Relaxed structures from a DFT study of these cases, among others:
- the reaction Zr(CH3)3* + F* + CH4(g) → Zr(CH3)4* + HF(g) at a top Zr atom (originally bonded to 6 F) on β-ZrF4(100)
- the reaction Zr* + 4 F* + 4 Al(CH3)3(g) → Zr vacancy + Zr(CH3)4(g) + 4 AlF(CH3)2(g) at a top Zr atom (originally bonded to 6 F) on β-ZrF4(100)
- a top Zr atom (originally bonded to 6 F) carrying 3 CH3 (the surface has 3 F fewer) on β-ZrF4(100)
- the reaction Zr* + 4 F* + 4 CH4(g) → Zr vacancy + Zr(CH3)4(g) + 4 HF(g) at a top Zr atom (originally bonded to 6 F) on β-ZrF4(100)
- the reaction Zr* + 4 F* → Zr vacancy + ZrF4(g) at a top Zr atom (originally bonded to 6 F) on β-ZrF4(100)
- the reaction Zr(CH3)4* → Zr vacancy + Zr(CH3)4(g) at a top Zr atom (originally bonded to 6 F) on β-ZrF4(100)
- a top Zr atom (originally bonded to 6 F) carrying 4 CH3 (the surface has 4 F fewer) on β-ZrF4(100)
- the etch reaction ZrF4(s) + 4 CH4(g) → Zr(CH3)4(g) + 4 HF(g) of bulk ZrF4 (C2/c)

They can include metastable forms and reference structures, such as a clean host or a free molecule. Learned potentials proposed many of the starting structures, and made any amorphous part.

A slab (C4F124H12Zr32), relaxed in r2SCAN+rVV10 with the first 54 atoms held:
172
Lattice="12.5928 0 0 3.1541 12.1914 0 0 0 32.5" pbc="T T F"
F 8.293 0.229 6.013
F 3.203 1.425 6
F 3.574 6.325 6.014
F 11.076 7.521 6
F 10.513 4.226 6.604
F 6.764 6.041 6.618
F 5.794 10.322 6.604
F 14.638 12.137 6.618
F 1.495 4.386 6.896
F 9.369 10.482 6.896
F 5.878 0.895 7.079
F 13.751 6.991 7.079
F 4.005 3.724 7.285
F 11.879 9.819 7.285
Zr 4.113 1.719 7.613
Zr 2.83 5.574 7.57
Zr 11.987 7.815 7.613
Zr 10.704 11.67 7.57
F 10.845 2.102 8.087
F 6.126 8.197 8.088
F 8.74 5.354 8.188
F 4.021 11.45 8.188
F 11.486 5.972 8.32
F 6.767 12.068 8.32
F 4.787 5.819 8.4
F 12.66 11.915 8.4
Zr 11.532 0.152 8.48
Zr 10.416 4.125 8.471
Zr 6.812 6.248 8.48
Zr 5.697 10.221 8.471
F 7.436 0.999 9.049
F 2.662 2.151 9
F 2.717 7.094 9.049
F 10.536 8.247 9.001
F 0.376 1.393 9.327
F 5.309 2.244 9.284
F 8.855 3.015 9.265
F 12.305 3.808 9.312
F 6.688 4.335 9.289
F 8.249 7.488 9.327
F 13.182 8.34 9.285
F 4.135 9.111 9.265
F 7.586 9.904 9.312
F 14.561 10.431 9.289
F 2.225 4.56 9.396
F 10.1 10.656 9.396
F 10.72 0.757 10.428
Zr 7.088 2.545 10.386
Zr 1.327 2.974 10.4
F 10.132 5.055 10.414
F 6.001 6.853 10.428
Zr 2.369 8.641 10.386
Zr 9.201 9.069 10.4
F 5.413 11.15 10.414
F 6.178 0.96 11.441
F 3.136 3.341 11.435
F 14.121 7.048 11.447
F 9.704 7.288 11.44
F 1.834 1.188 11.464
F 8.621 1.63 11.489
F 8.02 4.058 11.466
F 3.932 7.74 11.496
F 10.934 9.447 11.525
F 13.494 9.6 11.539
F 3.312 10.139 11.472
F 8.655 10.773 11.503
F 12.28 2.455 11.559
F 5.619 3.442 11.566
F 13.417 4.617 11.584
F 7.563 8.561 11.557
Zr 9.385 5.401 12.332
F 12.203 0.083 12.351
Zr 10.607 1.463 12.357
F 10.279 3.48 12.357
F 7.495 6.202 12.382
Zr 5.875 7.556 12.381
F 5.575 9.583 12.387
Zr 4.655 11.468 12.356
F 11.381 5.683 12.734
F 5.101 5.674 12.79
F 6.671 11.782 12.833
F 12.972 11.787 12.764
F 2.723 5.21 13.124
F 12.48 7.893 13.051
F 10.578 11.271 13.134
Zr 8.707 12.072 13.117
Zr 4.27 3.8 13.157
Zr 13.39 6.004 13.184
Zr 12.201 9.913 13.195
F 4.614 1.768 13.287
F 2.537 2.852 13.835
F 8.412 10.118 13.95
F 1.43 0.58 13.977
F 6.913 1.258 13.966
F 9.296 1.798 13.974
F 6.26 3.69 14.014
F 8.683 4.356 14.031
F 9.381 6.786 13.963
F 4.567 7.874 14.01
F 11.803 1.887 14.056
F 2.139 7.299 14.087
F 7.074 8.023 14.054
F 10.611 8.928 14.125
F 14.105 9.694 14.071
F 3.924 10.375 14.064
F 13.088 4.227 14.179
Zr 0.967 2.275 15.119
Zr 7.825 2.765 15.083
F 12.495 6.444 15.055
Zr 8.849 8.426 15.12
F 12.095 10.741 15.124
F 5.015 0.043 15.169
F 4.107 4.358 15.177
Zr 3.089 8.807 15.211
F 2.926 1.404 15.794
F 5.99 2.314 16.109
F 9.552 3.096 16.15
F 7.883 6.888 16.157
F 9.756 10.14 16.2
F 8.156 0.953 16.255
F 3.519 6.937 16.254
F 10.339 7.637 16.319
F 13.913 8.255 16.266
F 4.879 9.153 16.295
F 12.079 3.168 16.362
F 1.973 3.63 16.407
F 7.436 4.298 16.446
F 7.475 9.387 16.412
F 2.671 10.252 16.529
H 11.988 0.6 16.624
H 4.18 12.053 16.599
C 0.47 0.788 16.723
Zr 4.558 1.112 16.86
Zr 12.296 7.218 17.034
Zr 3.301 5.057 17.087
Zr 11.246 11.229 17.096
F 11.184 5.47 17.153
F 13.978 5.908 17.216
F 5.319 5.371 17.266
F 11.923 9.251 17.347
F 13.207 11.533 17.521
F 6.146 0.148 17.592
F 6.704 11.67 17.575
H 0.679 1.228 17.702
F 4.066 2.84 17.719
Zr 10.755 3.534 17.871
Zr 7.35 5.789 17.966
Zr 6.151 9.601 17.952
F 6.103 7.6 18.179
F 9.033 4.504 18.42
H 3.409 8.214 18.4
F 10.179 1.823 18.501
F 4.577 10.526 18.629
F 8.591 7.066 18.654
Zr 14.89 10.859 18.727
F 12.276 7.117 18.91
F 10.919 11.087 18.936
F 3.247 5.071 18.952
C 2.743 8.679 19.14
F 12.099 3.773 19.18
H 14.467 8.032 19.272
F 7.272 9.741 19.452
F 6.642 5.075 19.56
H 0.933 0.656 19.812
H 3.276 8.667 20.101
H 12.667 9.709 20.081
C 12.626 0.138 20.152
C 13.399 10.487 20.307
H 11.889 0.887 20.455
H 12.86 11.418 20.52
H 3.463 11.76 21.049
H 13.935 10.191 21.214

A slab (C4F124H12Zr32), relaxed in r2SCAN+rVV10 with the first 54 atoms held:
172
Lattice="12.5928 0 0 3.1541 12.1914 0 0 0 32.5" pbc="T T F"
F 8.293 0.229 6.013
F 3.203 1.425 6
F 3.574 6.325 6.014
F 11.076 7.521 6
F 10.513 4.226 6.604
F 6.764 6.041 6.618
F 5.794 10.322 6.604
F 14.638 12.137 6.618
F 1.495 4.386 6.896
F 9.369 10.482 6.896
F 5.878 0.895 7.079
F 13.751 6.991 7.079
F 4.005 3.724 7.285
F 11.879 9.819 7.285
Zr 4.113 1.719 7.613
Zr 2.83 5.574 7.57
Zr 11.987 7.815 7.613
Zr 10.704 11.67 7.57
F 10.845 2.102 8.087
F 6.126 8.197 8.088
F 8.74 5.354 8.188
F 4.021 11.45 8.188
F 11.486 5.972 8.32
F 6.767 12.068 8.32
F 4.787 5.819 8.4
F 12.66 11.915 8.4
Zr 11.532 0.152 8.48
Zr 10.416 4.125 8.471
Zr 6.812 6.248 8.48
Zr 5.697 10.221 8.471
F 7.436 0.999 9.049
F 2.662 2.151 9
F 2.717 7.094 9.049
F 10.536 8.247 9.001
F 0.376 1.393 9.327
F 5.309 2.244 9.284
F 8.855 3.015 9.265
F 12.305 3.808 9.312
F 6.688 4.335 9.289
F 8.249 7.488 9.327
F 13.182 8.34 9.285
F 4.135 9.111 9.265
F 7.586 9.904 9.312
F 14.561 10.431 9.289
F 2.225 4.56 9.396
F 10.1 10.656 9.396
F 10.72 0.757 10.428
Zr 7.088 2.545 10.386
Zr 1.327 2.974 10.4
F 10.132 5.055 10.414
F 6.001 6.853 10.428
Zr 2.369 8.641 10.386
Zr 9.201 9.069 10.4
F 5.413 11.15 10.414
F 1.829 1.189 11.442
F 9.693 7.294 11.449
F 6.218 0.964 11.468
F 8.643 1.646 11.494
F 3.119 3.328 11.453
F 5.629 3.483 11.55
F 8.027 4.052 11.472
F 13.392 4.646 11.53
F 14.092 7.068 11.462
F 3.925 7.74 11.497
F 10.969 9.44 11.49
F 13.488 9.584 11.542
F 3.307 10.143 11.478
F 8.686 10.743 11.547
F 12.282 2.457 11.561
F 7.548 8.565 11.552
Zr 9.381 5.389 12.342
Zr 4.662 11.488 12.348
F 12.208 0.09 12.371
Zr 10.61 1.466 12.368
F 10.296 3.49 12.385
F 7.495 6.198 12.371
Zr 5.883 7.566 12.367
F 5.564 9.59 12.404
F 11.386 5.717 12.72
F 5.108 5.695 12.769
F 6.676 11.788 12.765
F 12.968 11.782 12.771
Zr 4.303 3.82 13.147
F 2.702 5.19 13.06
F 4.631 1.788 13.195
Zr 13.393 5.98 13.166
F 12.51 7.893 13.178
Zr 12.174 9.907 13.169
F 10.569 11.271 13.155
Zr 8.682 12.076 13.176
F 1.51 0.655 13.939
F 2.651 2.861 13.935
F 6.899 1.232 14.034
F 9.297 1.785 13.991
F 13.055 4.11 14.019
F 9.373 6.735 13.963
F 4.562 7.897 14.003
F 10.52 8.915 14.002
F 14.143 9.72 14.023
F 8.351 10.143 14.027
F 11.808 1.89 14.062
F 6.243 3.642 14.071
F 8.671 4.312 14.054
F 2.176 7.266 14.081
F 7.07 7.999 14.058
F 3.93 10.437 14.081
F 4.853 0.147 15.138
Zr 1.005 2.336 15.107
Zr 7.827 2.721 15.132
F 4.148 4.61 15.076
F 12.6 6.27 15.098
Zr 8.843 8.399 15.121
Zr 3.073 8.82 15.135
F 12.089 10.64 15.117
F 2.767 1.506 16.078
F 7.96 6.806 16.142
H 11.818 0.554 16.242
F 8.223 0.899 16.248
F 9.584 3.011 16.239
F 1.949 3.854 16.245
F 10.437 7.565 16.212
F 13.839 8.289 16.169
F 4.869 9.257 16.221
F 9.792 10.003 16.178
H 4.051 12.001 16.248
F 6.08 2.244 16.263
F 3.517 7.113 16.325
F 12.167 3.205 16.437
C 0.283 0.675 16.474
F 7.482 4.268 16.479
F 7.508 9.234 16.506
F 2.639 10.2 16.585
Zr 4.516 1.147 17.044
Zr 3.395 5.14 17.042
Zr 12.328 7.195 17.034
F 5.424 5.583 17.143
Zr 11.228 11.187 17.068
F 11.215 5.427 17.263
F 14.047 5.996 17.29
F 6.463 11.506 17.25
H 0.509 1.132 17.438
F 4.111 3.202 17.437
F 11.908 9.229 17.418
F 13.229 11.571 17.382
F 9.298 12.111 17.381
Zr 10.799 3.496 17.924
Zr 6.027 9.633 17.925
Zr 7.417 5.767 17.956
F 6.337 7.657 18.257
F 10.853 1.581 18.405
Zr 15.15 11.393 18.404
F 9.02 4.285 18.495
F 8.812 6.891 18.625
H 2.985 9.035 18.661
F 4.301 1.073 18.913
F 3.432 5.381 18.908
F 12.404 7.186 18.917
F 11.087 11.246 18.945
C 3.914 9.5 19.038
H 1.898 0.419 19.255
F 11.922 3.877 19.396
F 6.625 5.098 19.533
H 4.411 8.611 19.463
C 0.854 0.436 19.581
H 0.542 1.484 19.636
F 6.752 10.094 19.602
H 3.692 10.033 19.977
H 13.236 10.116 19.968
C 13.835 11.02 20.127
H 13.136 11.852 20.25
H 0.844 0.055 20.608
H 14.395 10.899 21.058

A slab (C4F124H12Zr32), relaxed in r2SCAN+rVV10 with the first 54 atoms held:
172
Lattice="12.5928 0 0 3.1541 12.1914 0 0 0 32.5" pbc="T T F"
F 8.293 0.229 6.013
F 3.203 1.425 6
F 3.574 6.325 6.014
F 11.076 7.521 6
F 10.513 4.226 6.604
F 6.764 6.041 6.618
F 5.794 10.322 6.604
F 14.638 12.137 6.618
F 1.495 4.386 6.896
F 9.369 10.482 6.896
F 5.878 0.895 7.079
F 13.751 6.991 7.079
F 4.005 3.724 7.285
F 11.879 9.819 7.285
Zr 4.113 1.719 7.613
Zr 2.83 5.574 7.57
Zr 11.987 7.815 7.613
Zr 10.704 11.67 7.57
F 10.845 2.102 8.087
F 6.126 8.197 8.088
F 8.74 5.354 8.188
F 4.021 11.45 8.188
F 11.486 5.972 8.32
F 6.767 12.068 8.32
F 4.787 5.819 8.4
F 12.66 11.915 8.4
Zr 11.532 0.152 8.48
Zr 10.416 4.125 8.471
Zr 6.812 6.248 8.48
Zr 5.697 10.221 8.471
F 7.436 0.999 9.049
F 2.662 2.151 9
F 2.717 7.094 9.049
F 10.536 8.247 9.001
F 0.376 1.393 9.327
F 5.309 2.244 9.284
F 8.855 3.015 9.265
F 12.305 3.808 9.312
F 6.688 4.335 9.289
F 8.249 7.488 9.327
F 13.182 8.34 9.285
F 4.135 9.111 9.265
F 7.586 9.904 9.312
F 14.561 10.431 9.289
F 2.225 4.56 9.396
F 10.1 10.656 9.396
F 10.72 0.757 10.428
Zr 7.088 2.545 10.386
Zr 1.327 2.974 10.4
F 10.132 5.055 10.414
F 6.001 6.853 10.428
Zr 2.369 8.641 10.386
Zr 9.201 9.069 10.4
F 5.413 11.15 10.414
F 1.829 1.188 11.443
F 9.693 7.294 11.449
F 6.22 0.963 11.467
F 8.644 1.646 11.494
F 3.118 3.327 11.454
F 5.629 3.483 11.549
F 8.027 4.053 11.471
F 13.391 4.646 11.529
F 14.092 7.069 11.462
F 3.925 7.74 11.496
F 10.969 9.44 11.489
F 13.487 9.583 11.54
F 3.307 10.143 11.478
F 8.686 10.743 11.548
F 12.282 2.457 11.562
F 7.548 8.565 11.552
Zr 9.381 5.389 12.343
Zr 4.662 11.488 12.348
F 12.208 0.09 12.371
Zr 10.611 1.466 12.368
F 10.296 3.49 12.386
F 7.495 6.198 12.372
Zr 5.884 7.566 12.367
F 5.564 9.59 12.401
F 11.385 5.717 12.721
F 5.108 5.695 12.768
F 6.675 11.788 12.767
F 12.968 11.782 12.771
Zr 4.302 3.82 13.148
F 2.702 5.188 13.058
F 4.631 1.787 13.192
Zr 13.392 5.979 13.166
F 12.51 7.893 13.18
Zr 12.174 9.907 13.168
F 10.569 11.272 13.156
Zr 8.682 12.077 13.177
F 1.509 0.655 13.943
F 2.654 2.86 13.942
F 6.899 1.232 14.035
F 9.297 1.785 13.991
F 13.058 4.107 14.018
F 9.373 6.735 13.963
F 4.563 7.896 14.002
F 10.517 8.916 13.998
F 14.145 9.719 14.018
F 8.35 10.146 14.029
F 11.807 1.889 14.064
F 6.24 3.642 14.073
F 8.669 4.312 14.053
F 2.177 7.264 14.08
F 7.071 8.001 14.058
F 3.932 10.437 14.078
F 4.851 0.151 15.138
Zr 1.005 2.335 15.11
Zr 7.828 2.721 15.132
F 4.147 4.615 15.076
F 12.601 6.267 15.098
Zr 8.843 8.4 15.121
Zr 3.073 8.819 15.131
F 12.092 10.637 15.117
F 2.765 1.504 16.084
F 7.961 6.808 16.142
H 11.815 0.555 16.25
F 8.227 0.899 16.247
F 9.583 3.015 16.237
F 1.949 3.854 16.247
F 10.439 7.568 16.209
F 13.839 8.29 16.167
F 4.87 9.259 16.218
F 9.795 10.005 16.176
F 6.083 2.244 16.265
F 3.518 7.115 16.326
H 4.051 12.006 16.259
F 12.164 3.209 16.434
C 0.28 0.678 16.484
F 7.481 4.27 16.478
F 7.511 9.236 16.511
F 2.639 10.202 16.574
Zr 4.517 1.148 17.044
Zr 3.395 5.142 17.042
Zr 12.329 7.196 17.034
F 5.425 5.585 17.144
Zr 11.232 11.187 17.069
F 11.213 5.432 17.262
F 14.049 5.997 17.29
F 6.465 11.505 17.252
H 0.503 1.138 17.447
F 4.114 3.203 17.435
F 11.909 9.23 17.419
F 13.232 11.569 17.384
F 9.3 12.111 17.381
Zr 10.798 3.5 17.924
Zr 6.024 9.632 17.922
Zr 7.418 5.768 17.956
F 6.34 7.659 18.257
F 10.84 1.59 18.409
Zr 15.155 11.376 18.405
F 9.019 4.289 18.496
F 8.814 6.893 18.623
H 2.967 9.024 18.648
F 4.302 1.074 18.914
F 3.434 5.382 18.907
F 12.407 7.187 18.916
F 11.088 11.247 18.945
C 3.901 9.479 19.027
H 1.896 0.438 19.242
F 11.931 3.882 19.388
H 4.4 8.579 19.424
F 6.625 5.103 19.534
C 0.857 0.416 19.584
F 6.723 10.095 19.61
H 0.515 1.453 19.665
H 3.686 9.991 19.979
H 13.227 10.116 19.972
C 13.837 11.014 20.126
H 13.148 11.854 20.248
H 0.875 0.013 20.603
H 14.398 10.891 21.057

A slab (C4F124H12Zr32), relaxed in r2SCAN+rVV10 with the first 54 atoms held:
172
Lattice="12.5928 0 0 3.1541 12.1914 0 0 0 32.5" pbc="T T F"
F 8.293 0.229 6.013
F 3.203 1.425 6
F 3.574 6.325 6.014
F 11.076 7.521 6
F 10.513 4.226 6.604
F 6.764 6.041 6.618
F 5.794 10.322 6.604
F 14.638 12.137 6.618
F 1.495 4.386 6.896
F 9.369 10.482 6.896
F 5.878 0.895 7.079
F 13.751 6.991 7.079
F 4.005 3.724 7.285
F 11.879 9.819 7.285
Zr 4.113 1.719 7.613
Zr 2.83 5.574 7.57
Zr 11.987 7.815 7.613
Zr 10.704 11.67 7.57
F 10.845 2.102 8.087
F 6.126 8.197 8.088
F 8.74 5.354 8.188
F 4.021 11.45 8.188
F 11.486 5.972 8.32
F 6.767 12.068 8.32
F 4.787 5.819 8.4
F 12.66 11.915 8.4
Zr 11.532 0.152 8.48
Zr 10.416 4.125 8.471
Zr 6.812 6.248 8.48
Zr 5.697 10.221 8.471
F 7.436 0.999 9.049
F 2.662 2.151 9
F 2.717 7.094 9.049
F 10.536 8.247 9.001
F 0.376 1.393 9.327
F 5.309 2.244 9.284
F 8.855 3.015 9.265
F 12.305 3.808 9.312
F 6.688 4.335 9.289
F 8.249 7.488 9.327
F 13.182 8.34 9.285
F 4.135 9.111 9.265
F 7.586 9.904 9.312
F 14.561 10.431 9.289
F 2.225 4.56 9.396
F 10.1 10.656 9.396
F 10.72 0.757 10.428
Zr 7.088 2.545 10.386
Zr 1.327 2.974 10.4
F 10.132 5.055 10.414
F 6.001 6.853 10.428
Zr 2.369 8.641 10.386
Zr 9.201 9.069 10.4
F 5.413 11.15 10.414
F 14.096 7.037 11.427
F 9.709 7.276 11.438
F 3.296 10.176 11.437
F 6.24 0.971 11.488
F 1.823 1.202 11.487
F 8.654 1.64 11.475
F 3.103 3.339 11.486
F 5.623 3.491 11.535
F 8.031 4.042 11.472
F 3.91 7.748 11.491
F 10.949 9.433 11.499
F 13.484 9.573 11.535
F 8.649 10.758 11.542
F 12.28 2.458 11.583
F 13.416 4.631 11.553
F 7.58 8.547 11.56
Zr 9.386 5.384 12.347
F 5.583 9.584 12.317
Zr 4.652 11.472 12.337
F 12.206 0.11 12.397
Zr 10.594 1.456 12.368
F 10.29 3.473 12.406
F 7.493 6.182 12.381
Zr 5.882 7.567 12.379
F 5.088 5.679 12.748
F 12.957 11.779 12.737
F 11.405 5.659 12.759
F 6.638 11.787 12.803
Zr 4.322 3.817 13.149
Zr 13.419 6.032 13.148
F 12.455 7.875 13.08
F 10.564 11.268 13.11
F 4.629 1.787 13.151
F 2.685 5.158 13.159
Zr 12.173 9.91 13.172
Zr 8.665 12.06 13.182
F 9.418 6.739 13.935
F 9.242 1.758 13.963
F 2.669 2.801 14.004
F 6.259 3.599 14.046
F 13.045 4.052 14.037
F 2.164 7.361 14.009
F 4.604 7.899 13.977
F 7.117 8.007 14.031
F 14.041 9.728 14.039
F 3.942 10.401 13.958
F 1.431 0.632 14.062
F 6.853 1.149 14.134
F 8.639 4.312 14.052
F 10.584 8.929 14.1
F 8.41 10.163 14.067
F 11.78 1.854 14.155
F 4.66 0.189 15.106
Zr 0.997 2.368 15.057
F 4.173 4.534 15.086
F 12.709 6.318 15.076
Zr 8.85 8.348 15.149
F 12.023 10.771 15.141
Zr 7.812 2.707 15.157
Zr 3.102 8.901 15.211
F 9.698 3.082 16.085
F 8 6.677 16.073
F 5.984 2.207 16.24
F 1.823 3.954 16.176
F 3.519 7.045 16.246
F 10.464 7.454 16.23
F 4.903 9.219 16.212
F 8.237 0.963 16.317
F 2.388 1.429 16.301
F 13.893 8.341 16.283
F 9.773 9.913 16.26
F 2.71 10.448 16.258
F 7.482 9.102 16.442
F 7.493 4.152 16.563
F 12.304 2.466 16.681
Zr 4.406 1.104 17.028
Zr 3.381 5.138 17.034
F 11.521 5.197 17
Zr 12.359 7.194 17.034
Zr 11.184 11.193 17.027
F 5.419 5.478 17.143
F 3.945 3.125 17.337
F 6.464 11.488 17.293
F 9.277 12.075 17.293
F 14.081 6.059 17.407
F 11.868 9.243 17.448
F 13.152 11.564 17.517
Zr 10.808 3.459 17.846
Zr 7.414 5.79 17.956
Zr 6.061 9.574 18.012
F 6.272 7.546 18.243
F 9.205 4.535 18.364
F 9.991 1.792 18.506
H 3.377 10.143 18.548
H 0.289 0.357 18.58
F 8.73 7.029 18.592
H 3.647 8.406 18.726
F 4.439 1.083 18.901
F 3.459 5.254 18.903
F 12.085 7.02 18.88
C 4.07 9.395 18.94
F 11.211 11.484 18.971
F 11.963 3.69 19.318
F 6.767 4.928 19.504
F 7.135 9.971 19.514
C 12.465 0.396 19.596
Zr 13.502 11.901 19.624
H 13.817 9.078 19.73
H 12.58 1.419 19.969
H 4.126 9.499 20.027
H 3.648 11.939 20.224
C 13.533 9.856 20.444
H 8.484 1.382 20.949
H 12.556 9.585 20.86
C 9.401 0.861 21.236
H 14.264 9.813 21.264
H 10.117 1.604 21.608
H 9.16 0.177 22.059

A slab (C4F124H12Zr32), relaxed in r2SCAN+rVV10 with the first 54 atoms held:
172
Lattice="12.5928 0 0 3.1541 12.1914 0 0 0 32.5" pbc="T T F"
F 8.293 0.229 6.013
F 3.203 1.425 6
F 3.574 6.325 6.014
F 11.076 7.521 6
F 10.513 4.226 6.604
F 6.764 6.041 6.618
F 5.794 10.322 6.604
F 14.638 12.137 6.618
F 1.495 4.386 6.896
F 9.369 10.482 6.896
F 5.878 0.895 7.079
F 13.751 6.991 7.079
F 4.005 3.724 7.285
F 11.879 9.819 7.285
Zr 4.113 1.719 7.613
Zr 2.83 5.574 7.57
Zr 11.987 7.815 7.613
Zr 10.704 11.67 7.57
F 10.845 2.102 8.087
F 6.126 8.197 8.088
F 8.74 5.354 8.188
F 4.021 11.45 8.188
F 11.486 5.972 8.32
F 6.767 12.068 8.32
F 4.787 5.819 8.4
F 12.66 11.915 8.4
Zr 11.532 0.152 8.48
Zr 10.416 4.125 8.471
Zr 6.812 6.248 8.48
Zr 5.697 10.221 8.471
F 7.436 0.999 9.049
F 2.662 2.151 9
F 2.717 7.094 9.049
F 10.536 8.247 9.001
F 0.376 1.393 9.327
F 5.309 2.244 9.284
F 8.855 3.015 9.265
F 12.305 3.808 9.312
F 6.688 4.335 9.289
F 8.249 7.488 9.327
F 13.182 8.34 9.285
F 4.135 9.111 9.265
F 7.586 9.904 9.312
F 14.561 10.431 9.289
F 2.225 4.56 9.396
F 10.1 10.656 9.396
F 10.72 0.757 10.428
Zr 7.088 2.545 10.386
Zr 1.327 2.974 10.4
F 10.132 5.055 10.414
F 6.001 6.853 10.428
Zr 2.369 8.641 10.386
Zr 9.201 9.069 10.4
F 5.413 11.15 10.414
F 6.187 0.949 11.445
F 3.132 3.305 11.442
F 9.724 7.314 11.444
F 1.82 1.183 11.471
F 8.638 1.64 11.489
F 8.03 4.057 11.453
F 14.113 7.079 11.464
F 3.931 7.736 11.487
F 10.978 9.482 11.474
F 13.48 9.627 11.5
F 3.309 10.137 11.483
F 12.278 2.453 11.555
F 5.646 3.443 11.607
F 13.395 4.622 11.558
F 7.552 8.569 11.552
F 8.712 10.748 11.555
Zr 9.39 5.397 12.318
F 7.513 6.215 12.342
F 12.209 0.084 12.378
Zr 10.623 1.472 12.371
F 10.3 3.497 12.373
Zr 5.864 7.558 12.371
F 5.568 9.587 12.405
Zr 4.664 11.477 12.371
F 11.392 5.701 12.709
F 5.13 5.677 12.785
F 6.685 11.784 12.814
F 12.97 11.791 12.799
F 2.718 5.226 12.986
F 12.506 7.893 13.08
Zr 12.199 9.894 13.115
Zr 4.257 3.818 13.165
Zr 13.393 5.982 13.195
F 10.587 11.281 13.239
Zr 8.704 12.094 13.17
F 4.594 1.77 13.272
F 6.932 1.359 13.881
F 2.585 2.875 13.925
F 9.403 6.736 13.946
F 1.497 0.601 14.008
F 9.338 1.841 13.968
F 8.612 4.345 13.999
F 4.529 7.888 14.001
F 7.054 7.979 14.045
F 10.558 8.917 13.983
F 14.132 9.676 13.998
F 8.333 10.125 13.972
F 11.854 1.884 14.071
F 13.107 4.195 14.148
F 3.918 10.411 14.081
F 6.136 3.677 14.182
F 2.135 7.234 14.177
Zr 7.823 2.773 15.09
F 4.001 4.639 15.076
F 12.487 6.395 15.065
Zr 8.842 8.396 15.056
F 12.153 10.6 15.138
F 5.165 0.117 15.224
Zr 1.005 2.27 15.191
Zr 3.07 8.834 15.21
F 8.285 0.808 16.015
F 2.957 1.467 15.987
F 9.783 10.122 16.048
F 7.972 6.81 16.093
F 9.519 3.053 16.198
F 10.404 7.698 16.244
F 13.747 8.369 16.222
F 4.895 9.226 16.245
F 6.262 2.162 16.38
F 12.067 3.154 16.389
F 1.92 3.73 16.403
F 7.438 4.325 16.432
F 3.455 7.111 16.377
F 7.56 9.218 16.449
H 11.963 0.574 16.598
F 15.226 10.238 16.577
H 4.164 12.022 16.61
C 0.442 0.746 16.748
Zr 11.276 11.184 16.879
Zr 12.277 7.212 17.045
Zr 4.616 1.152 17.073
Zr 3.332 5.122 17.069
F 11.148 5.476 17.111
F 5.348 5.558 17.131
F 13.964 5.988 17.25
F 6.734 11.507 17.209
F 4.194 3.176 17.386
F 13.125 11.575 17.516
F 11.771 9.33 17.569
H 0.63 1.177 17.736
F 9.65 12.084 17.692
Zr 10.745 3.56 17.894
Zr 7.341 5.822 17.927
Zr 6.169 9.646 17.911
F 6.14 7.648 18.205
F 9.016 4.5 18.428
F 10.263 1.812 18.514
F 8.624 7.07 18.608
H 3.108 8.261 18.645
F 4.543 10.444 18.653
Zr 14.878 10.987 18.738
F 4.415 1.067 18.937
F 3.324 5.219 18.936
F 12.166 7.113 18.919
F 12.057 3.874 19.215
C 2.473 8.839 19.328
F 7.337 9.871 19.37
F 6.589 5.077 19.488
H 14.126 8.304 19.47
H 1.083 0.585 19.874
H 12.376 10.251 19.868
C 0.116 0.174 20.175
C 13.158 10.961 20.165
H 12.736 11.976 20.188
H 2.978 8.84 20.303
H 12.052 0.996 20.474
H 3.449 11.748 21.066
H 13.444 10.703 21.188
